Relaxed structures from a DFT study of B on C's site at the Si core of the Frank partial of vacancy type in SiC (P63mc)

They can include metastable forms and reference structures, such as a clean host or a free molecule. Learned potentials proposed many of the starting structures, and made any amorphous part.

The defect in the perfect supercell (BC383Si384, charge -1), relaxed in r2SCAN:
768
Lattice="15.992 -20.1532 0 15.992 20.1532 0 0 0 12.3107" pbc="T T T"
B 15.993 -18.261 -0.001
Si 17.791 -17.628 0
C 17.791 -15.715 0
Si 15.992 -15.138 0
C 10.66 -13.226 0
C 15.992 -13.23 0
C 21.324 -13.227 0
Si 14.217 -12.599 0
Si 19.545 -12.597 0
C 8.884 -10.701 0
C 14.215 -10.7 0
C 19.547 -10.7 0
Si 10.661 -10.077 0
Si 15.992 -10.079 0
Si 21.322 -10.079 0
C 10.661 -8.188 0
C 15.992 -8.188 0
C 21.323 -8.189 0
Si 7.107 -7.558 0
Si 12.438 -7.558 0
Si 17.769 -7.559 0
Si 23.1 -7.558 0
C 7.108 -5.664 0
C 12.438 -5.663 0
C 17.769 -5.663 0
C 23.1 -5.664 0
Si 5.33 -5.039 0
Si 10.661 -5.04 0
Si 15.992 -5.04 0
Si 21.323 -5.04 0
Si 26.655 -5.039 0
C 5.331 -3.152 0
C 10.662 -3.151 0
C 15.992 -3.151 0
C 21.323 -3.151 0
C 26.653 -3.152 0
Si 3.551 -2.518 0
Si 8.883 -2.519 0
Si 14.215 -2.52 0
Si 19.546 -2.52 0
Si 24.878 -2.519 0
C 30.192 -0.652 0
C 3.554 -0.626 0
C 8.886 -0.625 0
C 14.215 -0.625 0
C 19.545 -0.625 0
C 24.875 -0.625 0
Si 5.327 0.001 0
Si 10.661 -0.001 0
Si 15.992 -0.001 0
Si 21.323 -0.001 0
Si 26.656 0 0
C 5.338 1.889 0
C 10.663 1.887 0
C 15.992 1.888 0
C 21.321 1.887 0
C 26.649 1.888 0
Si 7.108 2.518 0
Si 12.438 2.518 0
Si 17.769 2.518 0
Si 23.099 2.518 0
Si 28.436 2.517 0
C 7.111 4.413 0
C 12.439 4.413 0
C 17.769 4.413 0
C 23.099 4.413 0
C 28.431 4.417 0
Si 5.33 5.035 0
Si 10.661 5.037 0
Si 15.992 5.037 0
Si 21.323 5.037 0
Si 26.658 5.035 0
C 10.662 6.925 0
C 15.992 6.925 0
C 21.322 6.925 0
Si 8.883 7.556 0
Si 14.215 7.556 0
Si 19.546 7.556 0
Si 24.878 7.556 0
C 8.884 9.451 0
C 14.215 9.45 0
C 19.546 9.45 0
Si 10.661 10.075 0
Si 15.992 10.075 0
Si 21.323 10.075 0
C 10.661 11.963 0
C 15.992 11.961 0
C 21.323 11.962 0
Si 12.438 12.595 0
Si 17.769 12.594 0
C 12.438 14.487 0
C 17.77 14.486 0
Si 15.992 15.114 0
C 15.992 16.995 0
Si 14.21 17.628 0
Si 15.993 20.136 0
Si 13.328 -15.112 1.543
Si 18.66 -15.113 1.536
C 13.322 -13.22 1.539
C 18.661 -13.22 1.542
Si 11.55 -12.595 1.538
Si 16.88 -12.599 1.537
C 11.548 -10.699 1.539
C 16.881 -10.7 1.539
C 22.211 -10.701 1.539
Si 7.996 -10.078 1.539
Si 13.327 -10.079 1.538
Si 18.657 -10.079 1.539
C 7.996 -8.189 1.539
C 13.326 -8.188 1.539
C 18.658 -8.188 1.539
C 23.988 -8.189 1.539
Si 9.773 -7.558 1.539
Si 15.104 -7.559 1.539
Si 20.434 -7.559 1.539
Si 25.765 -7.558 1.539
C 9.773 -5.663 1.539
C 15.103 -5.663 1.539
C 20.434 -5.663 1.539
C 25.765 -5.664 1.539
Si 7.995 -5.039 1.539
Si 13.326 -5.04 1.539
Si 18.657 -5.04 1.539
Si 23.989 -5.039 1.539
C 2.669 -3.159 1.539
C 7.996 -3.151 1.539
C 13.327 -3.151 1.539
C 18.657 -3.151 1.539
C 23.988 -3.151 1.539
C 29.317 -3.159 1.542
Si 6.218 -2.519 1.539
Si 11.549 -2.52 1.539
Si 16.881 -2.52 1.539
Si 22.212 -2.52 1.539
Si 27.544 -2.518 1.539
C 6.22 -0.625 1.539
C 11.55 -0.625 1.539
C 16.88 -0.625 1.539
C 22.21 -0.625 1.539
C 27.538 -0.626 1.541
Si 2.66 0.004 1.539
Si 7.995 -0.001 1.539
Si 13.326 -0.001 1.539
Si 18.657 -0.001 1.539
Si 23.989 -0.001 1.539
Si 29.322 0.004 1.534
C 8 1.888 1.54
C 13.328 1.887 1.539
C 18.657 1.887 1.539
C 23.985 1.888 1.539
Si 4.45 2.517 1.546
Si 9.774 2.518 1.539
Si 15.104 2.519 1.539
Si 20.434 2.518 1.539
Si 25.765 2.517 1.539
C 4.449 4.415 1.541
C 9.775 4.413 1.539
C 15.104 4.413 1.539
C 20.434 4.413 1.539
C 25.764 4.414 1.539
Si 7.996 5.036 1.539
Si 13.327 5.037 1.539
Si 18.658 5.037 1.539
Si 23.99 5.036 1.539
C 7.997 6.926 1.539
C 13.327 6.925 1.539
C 18.657 6.925 1.539
C 23.987 6.926 1.539
Si 6.218 7.556 1.539
Si 11.549 7.556 1.539
Si 16.881 7.557 1.539
Si 22.212 7.556 1.539
C 11.55 9.451 1.539
C 16.881 9.45 1.539
C 22.211 9.451 1.539
Si 7.995 10.075 1.539
Si 13.326 10.075 1.539
Si 18.657 10.075 1.539
C 13.326 11.962 1.539
C 18.658 11.962 1.539
Si 15.103 12.594 1.539
Si 20.435 12.594 1.539
C 15.103 14.486 1.539
C 20.436 14.487 1.539
Si 13.327 15.112 1.54
Si 18.658 15.112 1.538
Si 16.883 17.628 1.544
Si 15.093 -17.628 1.556
C 15.093 -15.715 1.556
C 0.897 -0.652 1.552
C 2.696 1.89 1.553
C 29.29 1.89 1.556
C 15.99 -18.264 3.106
Si 17.766 -17.637 3.072
C 17.768 -15.737 3.075
Si 15.988 -15.112 3.078
C 10.659 -13.226 3.078
C 15.994 -13.22 3.081
C 21.324 -13.226 3.079
Si 14.216 -12.597 3.077
Si 19.545 -12.595 3.079
C 8.884 -10.701 3.078
C 14.215 -10.699 3.078
C 19.547 -10.699 3.079
Si 10.662 -10.078 3.078
Si 15.993 -10.079 3.077
Si 21.322 -10.078 3.078
C 10.661 -8.188 3.078
C 15.992 -8.188 3.078
C 21.323 -8.188 3.078
Si 7.107 -7.558 3.078
Si 12.438 -7.559 3.078
Si 17.769 -7.559 3.078
Si 23.1 -7.558 3.078
C 7.108 -5.664 3.078
C 12.438 -5.663 3.078
C 17.769 -5.663 3.078
C 23.1 -5.663 3.078
Si 5.33 -5.039 3.078
Si 10.661 -5.04 3.078
Si 15.992 -5.04 3.078
Si 21.323 -5.039 3.078
Si 26.654 -5.039 3.078
C 5.332 -3.152 3.078
C 10.662 -3.151 3.078
C 15.992 -3.151 3.078
C 21.323 -3.151 3.078
C 26.653 -3.152 3.078
Si 3.553 -2.518 3.077
Si 8.884 -2.519 3.078
Si 14.215 -2.52 3.078
Si 19.546 -2.52 3.078
Si 24.877 -2.519 3.078
C 3.558 -0.627 3.079
C 8.886 -0.625 3.078
C 14.215 -0.625 3.078
C 19.545 -0.625 3.078
C 24.874 -0.626 3.079
C 30.207 -0.626 3.077
Si 0.004 0.004 3.072
Si 5.33 0 3.079
Si 10.661 -0.001 3.078
Si 15.992 -0.001 3.078
Si 21.323 -0.001 3.078
Si 26.653 0 3.078
C 5.344 1.888 3.084
C 10.664 1.887 3.078
C 15.992 1.887 3.078
C 21.32 1.887 3.078
C 26.64 1.888 3.084
Si 7.112 2.518 3.081
Si 12.439 2.518 3.078
Si 17.769 2.518 3.078
Si 23.099 2.518 3.078
Si 28.42 2.517 3.08
C 7.111 4.414 3.079
C 12.439 4.413 3.078
C 17.769 4.413 3.078
C 23.098 4.413 3.078
C 28.424 4.415 3.081
Si 5.331 5.036 3.078
Si 10.661 5.037 3.078
Si 15.992 5.037 3.078
Si 21.323 5.037 3.078
Si 26.653 5.036 3.079
C 10.662 6.925 3.078
C 15.992 6.925 3.078
C 21.322 6.925 3.078
Si 8.884 7.556 3.078
Si 14.215 7.556 3.078
Si 19.546 7.557 3.078
Si 24.877 7.556 3.078
C 8.885 9.451 3.078
C 14.215 9.45 3.078
C 19.546 9.451 3.078
Si 10.661 10.075 3.078
Si 15.992 10.075 3.078
Si 21.323 10.075 3.078
C 10.661 11.963 3.078
C 15.992 11.962 3.078
C 21.323 11.963 3.078
Si 12.438 12.595 3.078
Si 17.769 12.595 3.078
C 12.437 14.486 3.079
C 17.769 14.487 3.078
Si 15.991 15.112 3.079
C 15.99 16.994 3.081
Si 14.217 17.635 3.076
Si 15.107 -17.637 4.622
C 15.102 -15.738 4.62
Si 13.327 -15.119 4.616
Si 18.654 -15.119 4.614
C 13.326 -13.226 4.617
C 18.659 -13.226 4.617
Si 11.551 -12.597 4.616
Si 16.881 -12.595 4.617
C 11.55 -10.701 4.617
C 16.882 -10.698 4.617
C 22.212 -10.701 4.617
Si 7.996 -10.078 4.617
Si 13.327 -10.079 4.616
Si 18.658 -10.078 4.617
C 7.996 -8.189 4.617
C 13.326 -8.188 4.617
C 18.658 -8.188 4.617
C 23.988 -8.189 4.617
Si 9.773 -7.558 4.617
Si 15.104 -7.559 4.616
Si 20.434 -7.558 4.617
Si 25.765 -7.558 4.617
C 9.773 -5.663 4.617
C 15.104 -5.663 4.617
C 20.434 -5.663 4.617
C 25.764 -5.664 4.617
Si 7.996 -5.039 4.617
Si 13.327 -5.04 4.617
Si 18.657 -5.04 4.617
Si 23.989 -5.039 4.617
C 2.665 -3.153 4.617
C 7.997 -3.151 4.617
C 13.327 -3.151 4.617
C 18.657 -3.151 4.617
C 23.987 -3.151 4.617
C 29.318 -3.152 4.617
Si 6.218 -2.519 4.617
Si 11.55 -2.52 4.617
Si 16.881 -2.52 4.617
Si 22.212 -2.52 4.617
Si 27.543 -2.518 4.616
C 0.889 -0.627 4.618
C 6.222 -0.626 4.617
C 11.551 -0.625 4.616
C 16.88 -0.625 4.617
C 22.209 -0.625 4.617
C 27.541 -0.625 4.617
Si 2.664 0 4.615
Si 7.996 -0.001 4.617
Si 13.327 -0.001 4.617
Si 18.657 -0.001 4.617
Si 23.988 -0.001 4.617
Si 29.321 0.001 4.614
C 2.668 1.888 4.617
C 8.002 1.887 4.619
C 13.328 1.887 4.616
C 18.656 1.887 4.616
C 23.982 1.888 4.618
C 29.314 1.889 4.619
Si 4.442 2.517 4.616
Si 9.775 2.518 4.617
Si 15.104 2.518 4.617
Si 20.433 2.518 4.616
Si 25.76 2.518 4.618
C 4.443 4.413 4.617
C 9.775 4.413 4.617
C 15.104 4.413 4.617
C 20.433 4.413 4.616
C 25.761 4.414 4.617
Si 7.996 5.036 4.617
Si 13.327 5.037 4.617
Si 18.657 5.037 4.617
Si 23.988 5.037 4.617
C 7.997 6.926 4.617
C 13.327 6.925 4.617
C 18.657 6.925 4.617
C 23.987 6.926 4.617
Si 6.219 7.556 4.617
Si 11.55 7.556 4.617
Si 16.881 7.557 4.617
Si 22.211 7.557 4.617
C 11.55 9.451 4.617
C 16.881 9.45 4.617
C 22.211 9.451 4.617
Si 7.996 10.075 4.617
Si 13.326 10.075 4.617
Si 18.657 10.075 4.617
C 13.326 11.962 4.617
C 18.657 11.963 4.617
Si 15.103 12.595 4.617
Si 20.434 12.595 4.617
C 15.102 14.486 4.618
C 20.434 14.489 4.617
Si 13.327 15.115 4.617
Si 18.656 15.115 4.616
Si 16.879 17.635 4.616
C 15.991 -18.265 6.155
Si 17.768 -17.637 6.155
C 17.769 -15.739 6.155
Si 15.991 -15.117 6.155
C 10.66 -13.227 6.155
C 15.993 -13.225 6.155
C 21.324 -13.227 6.155
Si 14.216 -12.598 6.155
Si 19.545 -12.598 6.155
C 8.884 -10.701 6.155
C 14.216 -10.7 6.155
C 19.547 -10.701 6.155
Si 10.662 -10.079 6.155
Si 15.993 -10.078 6.155
Si 21.323 -10.079 6.155
C 10.661 -8.189 6.155
C 15.992 -8.187 6.155
C 21.323 -8.189 6.155
Si 7.107 -7.558 6.155
Si 12.438 -7.559 6.155
Si 17.769 -7.558 6.155
Si 23.1 -7.558 6.155
C 7.108 -5.664 6.155
C 12.438 -5.663 6.155
C 17.769 -5.662 6.155
C 23.099 -5.664 6.155
Si 5.33 -5.039 6.155
Si 10.661 -5.04 6.155
Si 15.992 -5.04 6.155
Si 21.323 -5.039 6.155
Si 26.654 -5.038 6.155
C 5.331 -3.152 6.155
C 10.662 -3.151 6.155
C 15.992 -3.151 6.155
C 21.322 -3.151 6.155
C 26.653 -3.151 6.155
Si 3.552 -2.518 6.155
Si 8.884 -2.52 6.155
Si 14.215 -2.52 6.155
Si 19.546 -2.52 6.155
Si 24.878 -2.519 6.155
C 3.555 -0.625 6.155
C 8.887 -0.626 6.155
C 14.215 -0.625 6.155
C 19.544 -0.625 6.155
C 24.875 -0.625 6.155
C 30.207 -0.625 6.155
Si 0.002 0.001 6.155
Si 5.33 -0.001 6.155
Si 10.662 -0.001 6.155
Si 15.992 -0.001 6.155
Si 21.322 -0.001 6.155
Si 26.655 0 6.155
C 5.335 1.887 6.155
C 10.665 1.887 6.155
C 15.992 1.887 6.155
C 21.319 1.887 6.155
C 26.648 1.888 6.155
Si 7.109 2.518 6.155
Si 12.44 2.518 6.155
Si 17.769 2.518 6.155
Si 23.096 2.518 6.155
Si 28.43 2.517 6.155
C 7.109 4.413 6.155
C 12.44 4.413 6.155
C 17.769 4.413 6.155
C 23.097 4.414 6.155
C 28.427 4.414 6.155
Si 5.329 5.035 6.155
Si 10.662 5.037 6.155
Si 15.992 5.037 6.155
Si 21.322 5.037 6.155
Si 26.653 5.036 6.155
C 10.662 6.926 6.155
C 15.992 6.925 6.155
C 21.322 6.926 6.155
Si 8.884 7.556 6.155
Si 14.215 7.557 6.155
Si 19.546 7.557 6.155
Si 24.877 7.556 6.155
C 8.885 9.451 6.155
C 14.215 9.45 6.155
C 19.546 9.451 6.155
Si 10.661 10.075 6.155
Si 15.992 10.075 6.155
Si 21.323 10.075 6.155
C 10.661 11.963 6.155
C 15.992 11.962 6.155
C 21.323 11.963 6.155
Si 12.438 12.595 6.155
Si 17.769 12.595 6.155
C 12.438 14.489 6.155
C 17.769 14.488 6.155
Si 15.991 15.115 6.155
C 15.992 17 6.155
Si 14.216 17.636 6.155
Si 15.107 -17.637 7.689
C 15.102 -15.738 7.691
Si 13.327 -15.119 7.695
Si 18.654 -15.119 7.697
C 13.326 -13.226 7.694
C 18.659 -13.226 7.694
Si 11.551 -12.597 7.695
Si 16.881 -12.595 7.694
C 11.55 -10.701 7.694
C 16.882 -10.698 7.693
C 22.212 -10.701 7.694
Si 7.996 -10.078 7.694
Si 13.328 -10.079 7.694
Si 18.658 -10.078 7.694
C 7.996 -8.189 7.694
C 13.326 -8.188 7.694
C 18.658 -8.188 7.694
C 23.988 -8.189 7.694
Si 9.773 -7.558 7.694
Si 15.104 -7.559 7.694
Si 20.434 -7.558 7.694
Si 25.765 -7.558 7.694
C 9.773 -5.663 7.694
C 15.104 -5.663 7.694
C 20.434 -5.663 7.694
C 25.764 -5.664 7.694
Si 7.996 -5.039 7.694
Si 13.327 -5.04 7.694
Si 18.657 -5.04 7.694
Si 23.989 -5.039 7.694
C 2.665 -3.153 7.694
C 7.997 -3.151 7.694
C 13.327 -3.151 7.694
C 18.657 -3.151 7.694
C 23.987 -3.151 7.694
C 29.318 -3.152 7.694
Si 6.218 -2.519 7.694
Si 11.55 -2.52 7.694
Si 16.881 -2.52 7.694
Si 22.212 -2.52 7.694
Si 27.543 -2.518 7.695
C 0.889 -0.627 7.693
C 6.222 -0.626 7.693
C 11.551 -0.625 7.694
C 16.88 -0.625 7.694
C 22.209 -0.625 7.694
C 27.541 -0.625 7.694
Si 2.664 0 7.696
Si 7.996 -0.001 7.694
Si 13.327 -0.001 7.694
Si 18.657 -0.001 7.694
Si 23.988 -0.001 7.694
Si 29.321 0.002 7.697
C 2.668 1.888 7.693
C 8.002 1.887 7.692
C 13.328 1.887 7.694
C 18.656 1.887 7.695
C 23.982 1.888 7.692
C 29.314 1.889 7.692
Si 4.442 2.517 7.695
Si 9.775 2.518 7.693
Si 15.104 2.519 7.694
Si 20.433 2.518 7.695
Si 25.76 2.518 7.692
C 4.443 4.413 7.694
C 9.775 4.413 7.694
C 15.104 4.413 7.694
C 20.433 4.413 7.694
C 25.761 4.414 7.693
Si 7.996 5.036 7.694
Si 13.327 5.037 7.694
Si 18.657 5.037 7.694
Si 23.988 5.037 7.694
C 7.997 6.926 7.694
C 13.327 6.925 7.694
C 18.657 6.925 7.694
C 23.987 6.926 7.694
Si 6.219 7.556 7.694
Si 11.55 7.556 7.694
Si 16.881 7.557 7.694
Si 22.211 7.557 7.694
C 11.55 9.451 7.694
C 16.881 9.45 7.694
C 22.211 9.451 7.694
Si 7.996 10.075 7.694
Si 13.326 10.075 7.694
Si 18.657 10.075 7.694
C 13.326 11.962 7.694
C 18.657 11.963 7.694
Si 15.103 12.595 7.694
Si 20.434 12.595 7.694
C 15.102 14.486 7.693
C 20.434 14.489 7.694
Si 13.327 15.115 7.694
Si 18.656 15.115 7.695
Si 16.879 17.635 7.695
C 15.99 -18.263 9.204
Si 17.766 -17.637 9.239
C 17.768 -15.737 9.235
Si 15.988 -15.112 9.232
C 10.659 -13.226 9.233
C 15.994 -13.22 9.229
C 21.324 -13.226 9.232
Si 14.216 -12.597 9.234
Si 19.545 -12.595 9.232
C 8.884 -10.701 9.233
C 14.215 -10.699 9.233
C 19.547 -10.699 9.232
Si 10.662 -10.078 9.233
Si 15.993 -10.079 9.233
Si 21.323 -10.078 9.233
C 10.661 -8.188 9.233
C 15.992 -8.188 9.233
C 21.323 -8.188 9.233
Si 7.107 -7.558 9.233
Si 12.438 -7.559 9.233
Si 17.769 -7.559 9.233
Si 23.1 -7.558 9.233
C 7.108 -5.664 9.233
C 12.438 -5.663 9.233
C 17.769 -5.663 9.233
C 23.1 -5.663 9.233
Si 5.33 -5.039 9.233
Si 10.661 -5.04 9.233
Si 15.992 -5.04 9.233
Si 21.323 -5.039 9.233
Si 26.654 -5.039 9.233
C 5.332 -3.152 9.233
C 10.662 -3.151 9.233
C 15.992 -3.151 9.233
C 21.323 -3.151 9.233
C 26.653 -3.152 9.232
Si 3.553 -2.518 9.234
Si 8.884 -2.519 9.233
Si 14.215 -2.52 9.233
Si 19.546 -2.52 9.233
Si 24.878 -2.519 9.233
C 3.558 -0.627 9.232
C 8.886 -0.625 9.233
C 14.215 -0.625 9.233
C 19.545 -0.625 9.233
C 24.874 -0.626 9.232
C 30.207 -0.626 9.234
Si 0.004 0.004 9.238
Si 5.33 0 9.232
Si 10.661 -0.001 9.233
Si 15.992 -0.001 9.233
Si 21.323 -0.001 9.233
Si 26.653 0 9.233
C 5.344 1.888 9.227
C 10.664 1.887 9.233
C 15.992 1.887 9.233
C 21.32 1.887 9.233
C 26.64 1.888 9.226
Si 7.112 2.518 9.23
Si 12.439 2.518 9.233
Si 17.769 2.518 9.233
Si 23.099 2.518 9.233
Si 28.42 2.517 9.231
C 7.111 4.414 9.232
C 12.439 4.413 9.233
C 17.769 4.413 9.233
C 23.098 4.413 9.233
C 28.424 4.415 9.23
Si 5.331 5.036 9.233
Si 10.661 5.037 9.233
Si 15.992 5.037 9.233
Si 21.323 5.037 9.233
Si 26.653 5.036 9.232
C 10.662 6.925 9.233
C 15.992 6.925 9.233
C 21.322 6.925 9.233
Si 8.884 7.556 9.233
Si 14.215 7.557 9.233
Si 19.546 7.557 9.233
Si 24.877 7.556 9.233
C 8.885 9.451 9.233
C 14.215 9.45 9.233
C 19.546 9.451 9.233
Si 10.661 10.075 9.233
Si 15.992 10.075 9.233
Si 21.323 10.075 9.233
C 10.661 11.963 9.233
C 15.992 11.962 9.233
C 21.323 11.963 9.233
Si 12.438 12.594 9.232
Si 17.769 12.595 9.233
C 12.437 14.486 9.232
C 17.769 14.487 9.233
Si 15.991 15.112 9.232
C 15.99 16.993 9.23
Si 14.217 17.635 9.235
Si 15.093 -17.628 10.754
C 15.092 -15.715 10.754
Si 13.328 -15.112 10.768
Si 18.66 -15.112 10.774
C 13.322 -13.22 10.771
C 18.661 -13.22 10.768
Si 11.55 -12.595 10.772
Si 16.88 -12.599 10.774
C 11.548 -10.699 10.772
C 16.881 -10.7 10.772
C 22.211 -10.701 10.772
Si 7.996 -10.078 10.772
Si 13.327 -10.079 10.772
Si 18.657 -10.079 10.772
C 7.996 -8.189 10.772
C 13.326 -8.188 10.772
C 18.658 -8.188 10.772
C 23.988 -8.189 10.772
Si 9.773 -7.558 10.772
Si 15.104 -7.559 10.772
Si 20.434 -7.559 10.772
Si 25.765 -7.558 10.772
C 9.773 -5.663 10.772
C 15.103 -5.663 10.772
C 20.434 -5.663 10.772
C 25.765 -5.664 10.772
Si 7.995 -5.039 10.772
Si 13.326 -5.04 10.772
Si 18.657 -5.04 10.772
Si 23.989 -5.039 10.772
C 2.669 -3.159 10.772
C 7.996 -3.151 10.772
C 13.327 -3.151 10.772
C 18.657 -3.151 10.772
C 23.988 -3.151 10.772
C 29.316 -3.159 10.769
Si 6.218 -2.519 10.772
Si 11.549 -2.52 10.772
Si 16.881 -2.52 10.772
Si 22.212 -2.519 10.772
Si 27.544 -2.518 10.772
C 0.897 -0.652 10.759
C 6.22 -0.625 10.772
C 11.55 -0.625 10.772
C 16.88 -0.625 10.772
C 22.21 -0.625 10.772
C 27.538 -0.626 10.77
Si 2.66 0.004 10.771
Si 7.995 -0.001 10.772
Si 13.326 -0.001 10.772
Si 18.657 -0.001 10.772
Si 23.989 -0.001 10.772
Si 29.322 0.004 10.777
C 2.696 1.89 10.758
C 8 1.888 10.771
C 13.328 1.887 10.772
C 18.657 1.887 10.772
C 23.985 1.888 10.772
C 29.29 1.89 10.755
Si 4.45 2.517 10.765
Si 9.774 2.518 10.772
Si 15.104 2.519 10.772
Si 20.434 2.518 10.772
Si 25.765 2.517 10.771
C 4.449 4.415 10.77
C 9.775 4.413 10.772
C 15.104 4.413 10.772
C 20.434 4.413 10.772
C 25.764 4.414 10.772
Si 7.996 5.036 10.772
Si 13.327 5.037 10.772
Si 18.658 5.037 10.772
Si 23.99 5.036 10.772
C 7.997 6.926 10.772
C 13.327 6.925 10.772
C 18.657 6.925 10.772
C 23.987 6.926 10.772
Si 6.218 7.556 10.772
Si 11.549 7.556 10.772
Si 16.881 7.557 10.772
Si 22.212 7.556 10.772
C 11.55 9.451 10.772
C 16.881 9.45 10.772
C 22.211 9.451 10.772
Si 7.995 10.075 10.772
Si 13.326 10.075 10.772
Si 18.657 10.075 10.772
C 13.326 11.962 10.772
C 18.658 11.962 10.772
Si 15.103 12.594 10.772
Si 20.435 12.594 10.772
C 15.103 14.486 10.772
C 20.436 14.486 10.772
Si 13.327 15.112 10.77
Si 18.658 15.112 10.772
Si 16.883 17.628 10.767
